Relaxed crystal structures

CsMo3As3 (P63/m), relaxed in r2SCAN:
{"group": "P6_3/m", "cell": {"a": 9.916, "c": 4.402}, "sites": [["Cs", "2d", "2/3", "1/3", 0.25], ["Mo", "6h", 0.1763, 0.0277, 0.25], ["As", "6h", 0.2765, 0.3276, 0.25]]}

Y6MoSb2 (P-62m), relaxed in r2SCAN:
{"group": "P-62m", "cell": {"a": 8.178, "c": 4.373}, "sites": [["Y", "3f", 0.2388, 0, 0], ["Y", "3g", 0.5986, 0, 0.5], ["Mo", "1b", 0, 0, 0.5], ["Sb", "2c", "1/3", "2/3", 0]]}

La6MoSb2 (P-62m), relaxed in r2SCAN:
{"group": "P-62m", "cell": {"a": 8.647, "c": 4.466}, "sites": [["La", "3f", 0.2339, 0, 0], ["La", "3g", 0.5884, 0, 0.5], ["Mo", "1b", 0, 0, 0.5], ["Sb", "2c", "1/3", "2/3", 0]]}

Lu3Y3MoSb2 (P-62m), relaxed in r2SCAN:
{"group": "P-62m", "cell": {"a": 8.036, "c": 4.331}, "sites": [["Lu", "3f", 0.235, 0, 0], ["Y", "3g", 0.6004, 0, 0.5], ["Mo", "1b", 0, 0, 0.5], ["Sb", "2c", "1/3", "2/3", 0]]}

Y6MoSb2 (P-62m), no spin, relaxed in r2SCAN:
{"group": "P-62m", "cell": {"a": 8.187, "c": 4.351}, "sites": [["Y", "3f", 0.239, 0, 0], ["Y", "3g", 0.6002, 0, 0.5], ["Mo", "1b", 0, 0, 0.5], ["Sb", "2c", "1/3", "2/3", 0]]}

La3Lu3MoSb2 (P-62m), relaxed in r2SCAN:
{"group": "P-62m", "cell": {"a": 8.271, "c": 4.49}, "sites": [["Lu", "3f", 0.2278, 0, 0], ["La", "3g", 0.5994, 0, 0.5], ["Mo", "1b", 0, 0, 0.5], ["Sb", "2c", "1/3", "2/3", 0]]}

La3Lu3MoSb2 (P-62m), relaxed in PBEsol:
{"group": "P-62m", "cell": {"a": 8.151, "c": 4.404}, "sites": [["Lu", "3f", 0.2299, 0, 0], ["La", "3g", 0.5994, 0, 0.5], ["Mo", "1b", 0, 0, 0.5], ["Sb", "2c", "1/3", "2/3", 0]]}

Lu3Y3MoAs2 (P-62m), relaxed in PBEsol:
{"group": "P-62m", "cell": {"a": 7.664, "c": 4.185}, "sites": [["Lu", "3f", 0.244, 0, 0], ["Y", "3g", 0.5904, 0, 0.5], ["Mo", "1b", 0, 0, 0.5], ["As", "2c", "1/3", "2/3", 0]]}

Y3Sc3MoSb2 (P-62m), relaxed in r2SCAN:
{"group": "P-62m", "cell": {"a": 7.846, "c": 4.278}, "sites": [["Sc", "3f", 0.2293, 0, 0], ["Y", "3g", 0.5969, 0, 0.5], ["Mo", "1b", 0, 0, 0.5], ["Sb", "2c", "1/3", "2/3", 0]]}

Ba3Th3MoSb2 (P-62m), relaxed in PBEsol:
{"group": "P-62m", "cell": {"a": 8.582, "c": 4.699}, "sites": [["Th", "3f", 0.224, 0, 0], ["Ba", "3g", 0.58, 0, 0.5], ["Mo", "1b", 0, 0, 0.5], ["Sb", "2c", "1/3", "2/3", 0]]}

La2Lu3YMoSb2 (Amm2), relaxed in r2SCAN:
{"group": "Amm2", "cell": {"a": 4.431, "b": 14.052, "c": 8.264}, "sites": [["Lu", "2a", 0, 0, 0.23], ["Lu", "4d", 0, 0.1163, 0.8873], ["Y", "2b", 0.5, 0, 0.6076], ["La", "4e", 0.5, 0.2988, 0.7084], ["Mo", "2b", 0.5, 0, -0.0051], ["Sb", "4d", 0, 0.3401, 0.0071]]}

La3Lu3MoSn2 (P-62m), relaxed in r2SCAN:
{"group": "P-62m", "cell": {"a": 8.149, "c": 4.631}, "sites": [["Lu", "3f", 0.2356, 0, 0], ["La", "3g", 0.5979, 0, 0.5], ["Mo", "1b", 0, 0, 0.5], ["Sn", "2c", "1/3", "2/3", 0]]}

La2Lu3YMoSb2 (P-6m2), relaxed in r2SCAN:
{"group": "P-6m2", "cell": {"a": 14.187, "c": 4.439}, "sites": [["Lu", "3j", 0.0764, 0.9236, 0], ["Lu", "3j", 0.4102, 0.5898, 0], ["Lu", "3j", 0.7435, 0.2565, 0], ["Y", "3k", 0.8687, 0.1313, 0.5], ["La", "3k", 0.1973, 0.8027, 0.5], ["La", "3k", 0.5334, 0.4666, 0.5], ["Mo", "1b", 0, 0, 0.5], ["Mo", "1d", "1/3", "2/3", 0.5], ["Mo", "1f", "2/3", "1/3", 0.5], ["Sb", "6l", 0.9947, 0.3259, 0]]}

La2Lu3YMoSb2 (Pmm2), relaxed in r2SCAN:
{"group": "Pmm2", "cell": {"a": 4.675, "b": 4.721, "c": 12.077}, "sites": [["Mo", "1a", 0, 0, 0], ["Lu", "1b", 0, 0.5, 0.1118], ["Lu", "1c", 0.5, 0, 0.1318], ["Lu", "1b", 0, 0.5, 0.8407], ["Y", "1c", 0.5, 0, 0.854], ["Sb", "1d", 0.5, 0.5, 0.3079], ["La", "1a", 0, 0, 0.3717], ["Sb", "1a", 0, 0, 0.6502], ["La", "1d", 0.5, 0.5, 0.5868]]}
